Relaxed structures from a DFT study of Si2H6 adsorbed on Mo(110) precovered with 5.3 Br per nm²

They can include metastable forms and reference structures, such as a clean host or a free molecule. Learned potentials proposed many of the starting structures, and made any amorphous part.

A slab (Br6H6Mo64Si2), relaxed in rev-vdW-DF2 with the first 32 atoms held:
78
Lattice="10.9074 0 0 -3.6358 10.2836 0 0 0 25" pbc="T T F"
Mo 0 0 6
Mo 2.727 0 6
Mo 5.454 0 6
Mo 8.181 0 6
Mo -0.909 2.571 6
Mo 1.818 2.571 6
Mo 4.545 2.571 6
Mo 7.272 2.571 6
Mo -1.818 5.142 6
Mo 0.909 5.142 6
Mo 3.636 5.142 6
Mo 6.363 5.142 6
Mo -2.727 7.713 6
Mo 0 7.713 6
Mo 2.727 7.713 6
Mo 5.454 7.713 6
Mo 0.909 1.285 8.226
Mo 3.636 1.285 8.226
Mo 6.363 1.285 8.226
Mo 9.089 1.285 8.226
Mo 0 3.856 8.226
Mo 2.727 3.856 8.226
Mo 5.454 3.856 8.226
Mo 8.181 3.856 8.226
Mo -0.909 6.427 8.226
Mo 1.818 6.427 8.226
Mo 4.545 6.427 8.226
Mo 7.272 6.427 8.226
Mo -1.818 8.998 8.226
Mo 0.909 8.998 8.226
Mo 3.636 8.998 8.226
Mo 6.363 8.998 8.226
Mo 8.2 0.009 10.434
Mo 1.811 2.557 10.442
Mo -1.8 5.148 10.444
Mo 3.636 5.152 10.437
Mo 1.82 10.265 10.425
Mo 7.233 10.281 10.412
Mo -0.917 2.606 10.453
Mo 4.543 2.573 10.47
Mo 7.269 2.574 10.465
Mo 0.908 5.144 10.46
Mo 6.364 5.128 10.493
Mo 0.002 7.724 10.496
Mo 2.728 7.724 10.463
Mo 5.455 7.711 10.495
Mo 8.167 7.721 10.475
Mo -0.905 10.254 10.467
Mo 3.572 9.035 12.545
Mo 3.751 1.189 12.624
Mo 9.102 1.232 12.598
Mo 0.924 1.272 12.57
Mo 6.381 1.295 12.613
Mo 7.328 6.371 12.575
Mo 1.875 6.464 12.605
Mo -1.952 9.075 12.602
Mo 2.702 3.847 12.664
Mo -0.027 3.885 12.651
Mo 5.405 3.906 12.678
Mo 8.162 3.867 12.716
Mo -0.938 6.434 12.693
Mo 4.578 6.381 12.735
Mo 0.873 8.957 12.779
Mo 6.362 8.996 12.782
H -0.362 2.2 13.596
H 1.463 4.845 13.645
H 3.731 1.264 14.51
Si 2.296 2.125 14.495
Br 6.747 2.803 14.725
Si 3.778 4.406 14.824
Br -1.188 4.72 14.846
Br 6.234 7.087 14.796
Br 2.474 8.086 14.755
Br -0.902 8.336 14.804
Br 9.195 0.114 14.96
H 3.233 5.545 15.634
H 4.405 3.567 15.903
H 1.983 2.086 15.957

A slab (Br6H6Mo64Si2), relaxed in rev-vdW-DF2 with the first 32 atoms held:
78
Lattice="10.9074 0 0 -3.6358 10.2836 0 0 0 25" pbc="T T F"
Mo 0 0 6
Mo 2.727 0 6
Mo 5.454 0 6
Mo 8.181 0 6
Mo -0.909 2.571 6
Mo 1.818 2.571 6
Mo 4.545 2.571 6
Mo 7.272 2.571 6
Mo -1.818 5.142 6
Mo 0.909 5.142 6
Mo 3.636 5.142 6
Mo 6.363 5.142 6
Mo -2.727 7.713 6
Mo 0 7.713 6
Mo 2.727 7.713 6
Mo 5.454 7.713 6
Mo 0.909 1.285 8.226
Mo 3.636 1.285 8.226
Mo 6.363 1.285 8.226
Mo 9.089 1.285 8.226
Mo 0 3.856 8.226
Mo 2.727 3.856 8.226
Mo 5.454 3.856 8.226
Mo 8.181 3.856 8.226
Mo -0.909 6.427 8.226
Mo 1.818 6.427 8.226
Mo 4.545 6.427 8.226
Mo 7.272 6.427 8.226
Mo -1.818 8.998 8.226
Mo 0.909 8.998 8.226
Mo 3.636 8.998 8.226
Mo 6.363 8.998 8.226
Mo 2.713 0.012 10.444
Mo 10.89 -0.001 10.44
Mo 1.825 2.566 10.447
Mo 0.918 5.134 10.445
Mo 6.346 5.158 10.444
Mo 4.568 10.27 10.435
Mo 4.537 2.577 10.486
Mo 7.271 2.57 10.471
Mo 9.995 2.574 10.47
Mo 3.628 5.147 10.462
Mo 9.08 5.159 10.476
Mo -2.716 7.715 10.452
Mo 0.014 7.704 10.494
Mo 2.743 7.724 10.45
Mo 5.467 7.71 10.459
Mo 1.817 10.279 10.481
Mo 0.905 1.25 12.589
Mo 6.46 1.23 12.568
Mo 8.099 3.9 12.569
Mo -0.847 6.362 12.627
Mo 4.595 6.421 12.558
Mo 6.381 8.99 12.551
Mo 0.852 9.054 12.585
Mo 9.067 1.273 12.74
Mo -0.077 3.837 12.655
Mo 2.642 3.85 12.663
Mo 5.455 3.808 12.726
Mo 7.292 6.443 12.734
Mo -1.869 8.974 12.651
Mo 3.614 8.992 12.708
Mo 3.659 1.352 12.783
Mo 1.777 6.434 12.754
H 3.232 5.517 13.559
H -0.408 9.939 13.708
H 0.683 1.385 14.432
Si 2.05 2.324 14.579
Br 5.422 1.982 14.809
Br 9.136 3.079 14.779
Si 1.55 4.909 14.843
Br 5.71 5.712 14.812
Br -1.96 7.326 14.798
Br 2.043 8.258 14.761
Br 5.347 9.711 14.803
H 0.328 4.676 15.681
H 2.602 5.223 15.875
H 2.151 2.118 16.063

A slab (Br6H6Mo64Si2), relaxed in rev-vdW-DF2 with the first 32 atoms held:
78
Lattice="10.9074 0 0 -3.6358 10.2836 0 0 0 25" pbc="T T F"
Mo 0 0 6
Mo 2.727 0 6
Mo 5.454 0 6
Mo 8.181 0 6
Mo -0.909 2.571 6
Mo 1.818 2.571 6
Mo 4.545 2.571 6
Mo 7.272 2.571 6
Mo -1.818 5.142 6
Mo 0.909 5.142 6
Mo 3.636 5.142 6
Mo 6.363 5.142 6
Mo -2.727 7.713 6
Mo 0 7.713 6
Mo 2.727 7.713 6
Mo 5.454 7.713 6
Mo 0.909 1.285 8.226
Mo 3.636 1.285 8.226
Mo 6.363 1.285 8.226
Mo 9.089 1.285 8.226
Mo 0 3.856 8.226
Mo 2.727 3.856 8.226
Mo 5.454 3.856 8.226
Mo 8.181 3.856 8.226
Mo -0.909 6.427 8.226
Mo 1.818 6.427 8.226
Mo 4.545 6.427 8.226
Mo 7.272 6.427 8.226
Mo -1.818 8.998 8.226
Mo 0.909 8.998 8.226
Mo 3.636 8.998 8.226
Mo 6.363 8.998 8.226
Mo 4.544 2.58 10.419
Mo 6.404 5.138 10.435
Mo 8.173 7.699 10.424
Mo -0.916 10.268 10.422
Mo 7.268 10.276 10.448
Mo 5.466 -0.001 10.475
Mo 8.176 0.016 10.465
Mo 1.83 2.579 10.454
Mo 7.269 2.576 10.501
Mo 9.992 2.586 10.455
Mo 0.922 5.147 10.459
Mo 3.634 5.146 10.491
Mo 9.077 5.121 10.466
Mo 0.003 7.705 10.47
Mo 2.728 7.709 10.493
Mo 5.444 7.719 10.47
Mo 3.655 1.245 12.619
Mo 0.829 1.302 12.605
Mo 9.083 1.254 12.64
Mo -0.024 3.824 12.636
Mo 4.603 6.4 12.555
Mo 7.324 6.447 12.647
Mo -0.884 6.469 12.556
Mo 0.849 8.924 12.647
Mo 6.322 9.044 12.583
Mo 6.359 1.296 12.658
Mo 5.457 3.845 12.652
Mo 2.662 3.887 12.687
Mo 8.203 3.88 12.736
Mo -1.875 9.001 12.667
Mo 3.647 8.986 12.717
Mo 1.854 6.485 12.796
H 4.912 0.275 13.635
H 1.365 4.779 13.698
Si 2.311 0.467 14.492
H 0.87 1.299 14.498
Si 4.105 2.753 14.494
H 2.78 3.729 14.552
Br 6.693 4.839 14.745
Br 7.615 0.521 14.82
Br 3.659 7.182 14.828
Br 0.269 7.307 14.817
Br 7.48 8.239 14.766
Br -1.145 3.539 14.955
H 2.395 0.176 15.957
H 4.391 2.717 15.963

A slab (Br6H6Mo64Si2), relaxed in rev-vdW-DF2 with the first 32 atoms held:
78
Lattice="10.9074 0 0 -3.6358 10.2836 0 0 0 25" pbc="T T F"
Mo 0 0 6
Mo 2.727 0 6
Mo 5.454 0 6
Mo 8.181 0 6
Mo -0.909 2.571 6
Mo 1.818 2.571 6
Mo 4.545 2.571 6
Mo 7.272 2.571 6
Mo -1.818 5.142 6
Mo 0.909 5.142 6
Mo 3.636 5.142 6
Mo 6.363 5.142 6
Mo -2.727 7.713 6
Mo 0 7.713 6
Mo 2.727 7.713 6
Mo 5.454 7.713 6
Mo 0.909 1.285 8.226
Mo 3.636 1.285 8.226
Mo 6.363 1.285 8.226
Mo 9.089 1.285 8.226
Mo 0 3.856 8.226
Mo 2.727 3.856 8.226
Mo 5.454 3.856 8.226
Mo 8.181 3.856 8.226
Mo -0.909 6.427 8.226
Mo 1.818 6.427 8.226
Mo 4.545 6.427 8.226
Mo 7.272 6.427 8.226
Mo -1.818 8.998 8.226
Mo 0.909 8.998 8.226
Mo 3.636 8.998 8.226
Mo 6.363 8.998 8.226
Mo 7.278 2.573 10.45
Mo 3.627 5.124 10.444
Mo 9.088 5.125 10.447
Mo -2.718 7.73 10.446
Mo 2.729 7.73 10.446
Mo 4.539 10.282 10.449
Mo 0.009 0.009 10.462
Mo 5.46 0.003 10.474
Mo 1.804 2.576 10.489
Mo 4.536 2.561 10.46
Mo 9.992 2.569 10.477
Mo 0.901 5.147 10.472
Mo 6.358 5.141 10.462
Mo 0.008 7.709 10.473
Mo 5.459 7.713 10.462
Mo -0.896 10.278 10.489
Mo 6.435 1.25 12.619
Mo 9.017 1.32 12.619
Mo 8.219 3.844 12.636
Mo 5.419 3.935 12.615
Mo -0.92 6.434 12.612
Mo 1.828 6.419 12.611
Mo 7.29 6.383 12.595
Mo 4.527 6.471 12.591
Mo 6.397 8.919 12.617
Mo 3.593 9.013 12.633
Mo 0.993 1.213 12.662
Mo 3.552 1.358 12.659
Mo 2.839 3.812 12.658
Mo -0.068 3.937 12.698
Mo 0.977 8.919 12.696
Mo -1.93 9.041 12.66
Br 4.983 0.636 14.746
Br -0.439 1.971 14.741
Br 4.872 8.118 14.741
Br 6.929 4.728 14.75
Br 1.663 4.852 14.759
Br -0.725 8.003 14.753
H 2.189 0.835 16.161
H 7.567 8.026 16.858
H 6.142 9.954 17.233
Si 1.961 0.385 17.566
Si 7.373 9.247 17.699
H -0.447 9.964 18.048
H 1.738 1.59 18.422
H 7.162 8.817 19.115

A slab (Br6H6Mo64Si2), relaxed in rev-vdW-DF2 with the first 32 atoms held:
78
Lattice="10.9074 0 0 -3.6358 10.2836 0 0 0 27.5" pbc="T T F"
Mo 0 0 6
Mo 2.727 0 6
Mo 5.454 0 6
Mo 8.181 0 6
Mo -0.909 2.571 6
Mo 1.818 2.571 6
Mo 4.545 2.571 6
Mo 7.272 2.571 6
Mo -1.818 5.142 6
Mo 0.909 5.142 6
Mo 3.636 5.142 6
Mo 6.363 5.142 6
Mo -2.727 7.713 6
Mo 0 7.713 6
Mo 2.727 7.713 6
Mo 5.454 7.713 6
Mo 0.909 1.285 8.226
Mo 3.636 1.285 8.226
Mo 6.363 1.285 8.226
Mo 9.089 1.285 8.226
Mo 0 3.856 8.226
Mo 2.727 3.856 8.226
Mo 5.454 3.856 8.226
Mo 8.181 3.856 8.226
Mo -0.909 6.427 8.226
Mo 1.818 6.427 8.226
Mo 4.545 6.427 8.226
Mo 7.272 6.427 8.226
Mo -1.818 8.998 8.226
Mo 0.909 8.998 8.226
Mo 3.636 8.998 8.226
Mo 6.363 8.998 8.226
Mo 3.627 5.124 10.447
Mo 9.088 5.124 10.448
Mo -2.719 7.731 10.448
Mo 2.728 7.731 10.448
Mo 0.007 0.009 10.461
Mo 5.46 0.003 10.478
Mo 8.174 0 10.454
Mo 1.805 2.575 10.489
Mo 4.538 2.561 10.46
Mo 7.279 2.571 10.454
Mo 9.993 2.569 10.478
Mo 0.901 5.148 10.475
Mo 6.358 5.142 10.464
Mo 0.008 7.707 10.475
Mo 5.459 7.713 10.465
Mo -0.896 10.28 10.489
Mo 6.434 1.248 12.629
Mo 9.018 1.323 12.628
Mo 8.222 3.841 12.641
Mo 5.419 3.935 12.616
Mo -0.918 6.431 12.616
Mo 1.827 6.425 12.616
Mo 7.288 6.385 12.595
Mo 4.528 6.47 12.594
Mo 6.398 8.918 12.618
Mo 3.593 9.015 12.64
Mo 0.995 1.211 12.662
Mo 3.551 1.359 12.662
Mo 2.839 3.816 12.659
Mo -0.067 3.937 12.7
Mo 0.977 8.919 12.699
Mo -1.93 9.039 12.66
Br 4.956 0.641 14.763
Br -0.412 1.942 14.756
Br 6.922 4.724 14.752
Br 1.67 4.856 14.766
Br -0.751 7.999 14.762
Br 4.889 8.129 14.751
H 4.389 3.603 17.441
H 2.363 0.552 17.557
H 1.053 2.435 18.338
Si 2.241 1.578 18.637
Si 4.183 2.886 18.738
H 5.378 2.028 18.997
H 4.077 3.899 19.83
H 2.01 0.879 19.936

A slab (Br6H6Mo64Si2), relaxed in rev-vdW-DF2 with the first 32 atoms held:
78
Lattice="10.9074 0 0 -3.6358 10.2836 0 0 0 27.5" pbc="T T F"
Mo 0 0 6
Mo 2.727 0 6
Mo 5.454 0 6
Mo 8.181 0 6
Mo -0.909 2.571 6
Mo 1.818 2.571 6
Mo 4.545 2.571 6
Mo 7.272 2.571 6
Mo -1.818 5.142 6
Mo 0.909 5.142 6
Mo 3.636 5.142 6
Mo 6.363 5.142 6
Mo -2.727 7.713 6
Mo 0 7.713 6
Mo 2.727 7.713 6
Mo 5.454 7.713 6
Mo 0.909 1.285 8.226
Mo 3.636 1.285 8.226
Mo 6.363 1.285 8.226
Mo 9.089 1.285 8.226
Mo 0 3.856 8.226
Mo 2.727 3.856 8.226
Mo 5.454 3.856 8.226
Mo 8.181 3.856 8.226
Mo -0.909 6.427 8.226
Mo 1.818 6.427 8.226
Mo 4.545 6.427 8.226
Mo 7.272 6.427 8.226
Mo -1.818 8.998 8.226
Mo 0.909 8.998 8.226
Mo 3.636 8.998 8.226
Mo 6.363 8.998 8.226
Mo -0.918 10.26 10.442
Mo 4.536 10.26 10.443
Mo 5.447 0.001 10.468
Mo 10.9 0.001 10.469
Mo -0.902 2.567 10.472
Mo 1.818 2.586 10.455
Mo 4.551 2.567 10.471
Mo 7.272 2.586 10.455
Mo -1.8 5.141 10.484
Mo 0.921 5.144 10.476
Mo 3.655 5.14 10.485
Mo 6.375 5.143 10.475
Mo -2.719 7.715 10.456
Mo -0.003 7.705 10.463
Mo 2.735 7.715 10.457
Mo 5.451 7.706 10.465
Mo 0.921 1.262 12.605
Mo 3.618 1.301 12.603
Mo 6.376 1.261 12.604
Mo 9.071 1.301 12.606
Mo 2.684 3.854 12.629
Mo 8.139 3.854 12.629
Mo 1.884 6.378 12.632
Mo 7.339 6.378 12.63
Mo 0.878 9.077 12.619
Mo 6.331 9.078 12.622
Mo 0.069 3.783 12.719
Mo 5.522 3.783 12.719
Mo -1.004 6.489 12.652
Mo 4.45 6.488 12.652
Mo -1.72 8.947 12.655
Mo 3.732 8.949 12.657
Br 5.855 5.748 14.747
Br -3.027 9.855 14.744
Br 2.414 9.863 14.741
Br 3.838 2.839 14.766
Br 9.294 2.843 14.768
Br 0.393 5.769 14.755
H 8.427 6.601 17.236
H 0.461 8.695 17.815
H -0.835 5.349 18.501
Si -1.754 6.526 18.542
Si -0.543 8.5 18.906
H -1.463 9.677 18.917
H 8.155 6.314 19.632
H 0.176 8.443 20.213
